Relaxed structures: R-3m Y2C(0001) on P-3m1 Sb2Te(0001)

13 cells of Y2C(0001) on 9 of Sb2Te(0001), with [7-5-20] along [11-20]; the film is strained by −0.5% and −0.5% in the plane and +0.6% along its normal. The learned potential PET-MAD placed the film on the substrate, for up to three pairs of terminations. DFT then relaxed up to 6 Å on each side of the interface, with the rest of the substrate held and the rest of the film rigid, and the same atoms of each slab alone.

The interface (26 C, 54 Sb, 27 Te and 52 Y atoms), relaxed in r2SCAN+rVV10:
159
Lattice="12.9472 0 0 -6.4736 11.2126 0 0 0 40.32" pbc="T T F"
Sb 0.004 0.003 6.87
Sb 4.32 0.003 6.87
Sb 8.636 0.003 6.87
Sb -2.154 3.74 6.87
Sb 2.162 3.74 6.87
Sb 6.478 3.74 6.87
Sb -4.311 7.478 6.87
Sb 0.004 7.478 6.87
Sb 4.32 7.478 6.87
Sb 0.005 2.499 8.386
Sb 4.321 2.499 8.386
Sb 8.637 2.499 8.386
Sb -2.152 6.237 8.386
Sb 2.163 6.237 8.386
Sb 6.479 6.237 8.386
Sb -4.31 9.975 8.386
Sb 0.005 9.975 8.386
Sb 4.321 9.975 8.386
Sb 2.154 1.243 10.688
Sb 6.47 1.243 10.688
Sb 10.786 1.243 10.688
Sb -0.004 4.981 10.688
Sb 4.312 4.981 10.688
Sb 8.628 4.981 10.688
Sb -2.162 8.718 10.688
Sb 2.154 8.718 10.688
Sb 6.47 8.718 10.688
Sb 0 0 12.201
Sb 4.316 0 12.201
Sb 8.632 0 12.201
Sb -2.158 3.737 12.201
Sb 2.158 3.737 12.201
Sb 6.474 3.737 12.201
Sb -4.316 7.475 12.201
Sb 0 7.475 12.201
Sb 4.316 7.475 12.201
Te 0 2.492 14.752
Te 4.316 2.492 14.752
Te 8.632 2.492 14.752
Te -2.158 6.229 14.752
Te 2.158 6.229 14.752
Te 6.474 6.229 14.752
Te -4.316 9.967 14.752
Te 0 9.967 14.752
Te 4.316 9.967 14.752
Sb 2.158 1.246 16.443
Sb 6.474 1.246 16.443
Sb 10.789 1.246 16.443
Sb 0 4.983 16.443
Sb 4.316 4.983 16.443
Sb 8.632 4.983 16.443
Sb -2.158 8.721 16.443
Sb 2.158 8.721 16.443
Sb 6.474 8.721 16.443
Te 6.468 3.751 18.164
Te 8.593 7.493 18.345
Te 4.318 0.116 18.43
Te 10.74 3.686 18.41
Te -0.007 7.39 18.441
Te 4.413 7.461 18.37
Te 0.004 0.004 18.489
Te 8.613 0.096 18.506
Te 2.13 3.714 18.487
Sb -0.002 9.932 20.048
Sb -0.039 2.599 20.089
Sb -4.222 9.99 20.091
Sb 2.254 6.306 20.246
Sb 4.254 9.893 20.163
Sb -2.524 6.208 20.342
Sb 3.707 3.304 22.041
Sb 6.695 3.506 22.119
Sb 7.961 6.401 22.114
Te -1.931 8.466 22.097
Te 1.992 8.787 22.074
Te 6.58 9.002 22.069
Te 1.899 0.925 22.201
Te 0.479 4.978 22.174
Te 4.431 6.145 22.332
Te 6.002 0.531 22.362
Te 10.89 0.739 22.351
Te 9.947 4.074 22.437
Y 3.849 0.782 24.616
Y 1.388 3.291 24.623
Y -1.232 5.889 24.573
Y 2.313 6.722 24.566
Y -3.735 8.453 24.615
Y -0.168 9.394 24.552
Y -6.205 11.062 24.627
Y 5.814 7.571 24.72
Y 3.322 10.212 24.668
Y 7.366 1.646 24.772
Y 10.787 2.455 24.826
Y 4.861 4.183 24.766
Y 8.265 4.988 24.814
C 0.309 7.346 25.879
C 3.803 8.184 25.948
C -2.169 9.934 25.898
C 1.822 1.296 25.991
C -0.643 3.904 25.982
C 2.796 4.743 26.001
C -3.163 6.502 26.006
C 7.293 9.066 25.994
C 1.35 10.776 25.971
C 11.294 0.409 26.092
C 5.344 2.155 26.07
C 6.299 5.634 26.138
C 8.833 3.015 26.171
Y 5.8 0.117 27.327
Y 0.815 5.348 27.287
Y -1.656 7.941 27.26
Y 1.797 8.743 27.281
Y -4.148 10.507 27.292
Y 9.303 0.959 27.433
Y -0.135 1.872 27.361
Y 3.304 2.725 27.358
Y 10.329 4.503 27.412
Y 4.262 6.192 27.379
Y 7.814 7.076 27.404
Y 5.306 9.608 27.357
Y 6.794 3.592 27.485
Y 11.262 0.415 30.733
Y 1.801 1.277 30.733
Y 5.287 2.14 30.733
Y 8.773 3.002 30.733
Y -0.689 3.865 30.733
Y 2.797 4.727 30.733
Y 6.283 5.59 30.733
Y -3.179 6.452 30.733
Y 0.307 7.315 30.733
Y 3.793 8.177 30.733
Y 7.279 9.04 30.733
Y -2.183 9.902 30.733
Y 1.303 10.765 30.733
C 5.779 0.129 32.119
C 9.265 0.991 32.119
C -0.196 1.854 32.119
C 3.289 2.716 32.119
C 6.775 3.579 32.119
C 10.261 4.441 32.119
C 0.8 5.304 32.119
C 4.285 6.166 32.119
C 7.771 7.029 32.119
C -1.69 7.891 32.119
C 1.796 8.754 32.119
C 5.281 9.616 32.119
C -4.18 10.479 32.119
Y 3.791 0.703 33.422
Y 7.277 1.565 33.422
Y 10.763 2.428 33.422
Y 1.301 3.29 33.422
Y 4.787 4.153 33.422
Y 8.273 5.015 33.422
Y -1.188 5.878 33.422
Y 2.297 6.74 33.422
Y 5.783 7.603 33.422
Y -3.678 8.465 33.422
Y -0.192 9.328 33.422
Y 3.293 10.19 33.422
Y -6.168 11.053 33.422

The strained slab of R-3m Y2C(0001) alone (26 C and 52 Y atoms), relaxed in r2SCAN+rVV10:
78
Lattice="12.9472 0 0 -6.4736 11.2126 0 0 0 22.4" pbc="T T F"
Y 3.489 0.861 6.888
Y 6.975 1.723 6.888
Y 10.46 2.586 6.888
Y 0.999 3.448 6.888
Y 4.485 4.31 6.888
Y 7.971 5.173 6.888
Y -1.491 6.035 6.888
Y 1.995 6.898 6.888
Y 5.481 7.76 6.888
Y -3.981 8.623 6.888
Y -0.495 9.486 6.888
Y 2.991 10.348 6.888
Y -6.47 11.21 6.888
C 10.962 0.576 8.114
C 1.5 1.438 8.114
C 4.986 2.301 8.114
C 8.472 3.163 8.114
C -0.99 4.026 8.114
C 2.496 4.888 8.114
C 5.982 5.751 8.114
C -3.479 6.614 8.114
C 0.006 7.476 8.114
C 3.492 8.338 8.114
C 6.978 9.201 8.114
C -2.483 10.063 8.114
C 1.002 10.926 8.114
Y 5.481 0.287 9.567
Y 8.966 1.149 9.567
Y -0.495 2.012 9.567
Y 2.991 2.874 9.567
Y 6.476 3.737 9.567
Y 9.962 4.599 9.567
Y 0.501 5.462 9.567
Y 3.987 6.324 9.567
Y 7.473 7.187 9.567
Y -1.989 8.049 9.567
Y 1.497 8.912 9.567
Y 4.983 9.774 9.567
Y -4.479 10.637 9.567
Y 10.931 0.583 12.888
Y 1.47 1.445 12.888
Y 4.956 2.308 12.888
Y 8.441 3.17 12.888
Y -1.02 4.032 12.888
Y 2.466 4.895 12.888
Y 5.952 5.758 12.888
Y -3.51 6.62 12.888
Y -0.024 7.483 12.888
Y 3.462 8.345 12.888
Y 6.947 9.208 12.888
Y -2.514 10.07 12.888
Y 0.972 10.933 12.888
C 5.448 0.297 14.274
C 8.934 1.159 14.274
C -0.527 2.022 14.274
C 2.958 2.884 14.274
C 6.444 3.747 14.274
C 9.93 4.609 14.274
C 0.468 5.472 14.274
C 3.954 6.334 14.274
C 7.44 7.197 14.274
C -2.021 8.059 14.274
C 1.464 8.922 14.274
C 4.95 9.784 14.274
C -4.511 10.647 14.274
Y 12.922 0.008 15.578
Y 3.46 0.871 15.578
Y 6.946 1.733 15.578
Y 10.432 2.596 15.578
Y 0.97 3.458 15.578
Y 4.456 4.321 15.578
Y 7.942 5.183 15.578
Y -1.52 6.046 15.578
Y 1.966 6.908 15.578
Y 5.452 7.771 15.578
Y -4.009 8.633 15.578
Y -0.524 9.496 15.578
Y 2.962 10.358 15.578

The interface (26 C, 54 Sb, 27 Te and 52 Y atoms), relaxed in r2SCAN+rVV10:
159
Lattice="12.9472 0 0 -6.4736 11.2126 0 0 0 40.32" pbc="T T F"
Te 0 2.493 6.945
Te 4.316 2.493 6.945
Te 8.632 2.493 6.945
Te -2.158 6.23 6.945
Te 2.158 6.23 6.945
Te 6.474 6.23 6.945
Te -4.315 9.968 6.945
Te 0 9.968 6.945
Te 4.316 9.968 6.945
Sb 2.162 1.25 8.624
Sb 6.478 1.25 8.624
Sb 10.794 1.25 8.624
Sb 0.005 4.988 8.624
Sb 4.32 4.988 8.624
Sb 8.636 4.988 8.624
Sb -2.153 8.726 8.624
Sb 2.163 8.726 8.624
Sb 6.478 8.726 8.624
Te 0.001 0.002 10.587
Te 4.316 0.002 10.587
Te 8.632 0.002 10.587
Te -2.157 3.739 10.587
Te 2.158 3.739 10.587
Te 6.474 3.739 10.587
Te -4.315 7.477 10.587
Te 0.001 7.477 10.587
Te 4.316 7.477 10.587
Sb 0 2.492 12.506
Sb 4.316 2.492 12.506
Sb 8.632 2.492 12.506
Sb -2.158 6.229 12.506
Sb 2.158 6.229 12.506
Sb 6.474 6.229 12.506
Sb -4.316 9.967 12.506
Sb 0 9.967 12.506
Sb 4.316 9.967 12.506
Te 2.158 1.246 14.197
Te 6.474 1.246 14.197
Te 10.789 1.246 14.197
Te 0 4.983 14.197
Te 4.316 4.983 14.197
Te 8.632 4.983 14.197
Te -2.158 8.721 14.197
Te 2.158 8.721 14.197
Te 6.474 8.721 14.197
Sb 0 0 16.747
Sb 4.316 0 16.747
Sb 8.632 0 16.747
Sb -2.158 3.737 16.747
Sb 2.158 3.737 16.747
Sb 6.474 3.737 16.747
Sb -4.316 7.475 16.747
Sb 0 7.475 16.747
Sb 4.316 7.475 16.747
Sb 0.007 2.454 18.273
Sb 4.333 2.47 18.288
Sb 8.642 2.524 18.28
Sb -2.139 6.205 18.28
Sb 2.128 6.215 18.288
Sb 6.46 6.233 18.263
Sb -4.318 9.946 18.26
Sb -0.002 9.958 18.284
Sb 4.314 9.965 18.287
Sb -0.009 4.885 20.264
Sb 6.711 1.297 20.521
Sb 4.265 4.917 20.483
Sb 2.614 0.936 20.61
Sb 8.48 5.422 20.749
Sb 2.129 3.432 21.911
Sb 6.402 3.719 21.963
Sb -2.909 8.009 22.039
Sb 9.096 1.078 22.125
Sb -2.284 4.141 22.127
Sb 1.183 9.402 22.113
Sb 4.64 9.528 22.089
Sb -1.577 10.954 22.052
Sb -0.605 1.632 22.233
Sb -5.31 10.334 22.233
Sb -0.207 6.836 22.267
Sb 3.348 6.876 22.289
Sb 6.812 7.237 22.264
Y 3.011 0.809 24.537
Y 6.612 1.615 24.494
Y 4.08 4.353 24.523
Y 7.595 5.166 24.633
Y 10.096 2.521 24.725
Y 0.53 3.439 24.68
Y -1.917 6.03 24.748
Y -4.413 8.588 24.735
Y -0.899 9.389 24.655
Y 2.621 10.295 24.734
Y 1.589 6.917 24.772
Y 5.084 7.746 24.789
Y 6.029 11.143 24.786
C 4.566 2.277 25.808
C 1.098 1.425 26.029
C 8.058 3.109 25.95
C 2.099 4.856 25.984
C 5.589 5.671 25.998
C -2.904 10.055 25.998
C 0.573 10.897 26
C 10.553 0.546 26.136
C -1.39 4.001 26.087
C 9.049 6.559 26.062
C -0.426 7.451 26.108
C 3.075 8.313 26.146
C 6.572 9.147 26.164
Y 5.06 0.29 27.245
Y 6.055 3.649 27.232
Y 2.626 2.842 27.254
Y 8.517 1.118 27.351
Y -0.879 1.988 27.416
Y 9.53 4.539 27.367
Y 0.106 5.424 27.398
Y 3.597 6.247 27.374
Y 7.065 7.106 27.41
Y -2.412 8.043 27.393
Y 1.065 8.906 27.412
Y -4.859 10.631 27.381
Y 4.569 9.74 27.475
Y 10.51 0.517 30.759
Y 1.049 1.379 30.759
Y 4.534 2.242 30.759
Y 8.02 3.104 30.759
Y -1.441 3.967 30.759
Y 2.045 4.829 30.759
Y 5.53 5.692 30.759
Y 9.016 6.554 30.759
Y -0.445 7.417 30.759
Y 3.04 8.279 30.759
Y 6.526 9.142 30.759
Y -2.935 10.004 30.759
Y 0.551 10.867 30.759
C 5.027 0.231 32.145
C 8.513 1.093 32.145
C -0.949 1.956 32.145
C 2.537 2.818 32.145
C 6.023 3.681 32.145
C 9.509 4.543 32.145
C 0.047 5.406 32.145
C 3.533 6.268 32.145
C 7.019 7.131 32.145
C -2.443 7.993 32.145
C 1.043 8.856 32.145
C 4.529 9.718 32.145
C -4.932 10.581 32.145
Y 3.039 0.805 33.449
Y 6.525 1.667 33.449
Y 10.011 2.53 33.449
Y 0.549 3.392 33.449
Y 4.035 4.255 33.449
Y 7.521 5.117 33.449
Y -1.941 5.98 33.449
Y 1.545 6.842 33.449
Y 5.031 7.705 33.449
Y -4.431 8.567 33.449
Y -0.945 9.43 33.449
Y 2.541 10.293 33.449
Y 6.027 11.155 33.449
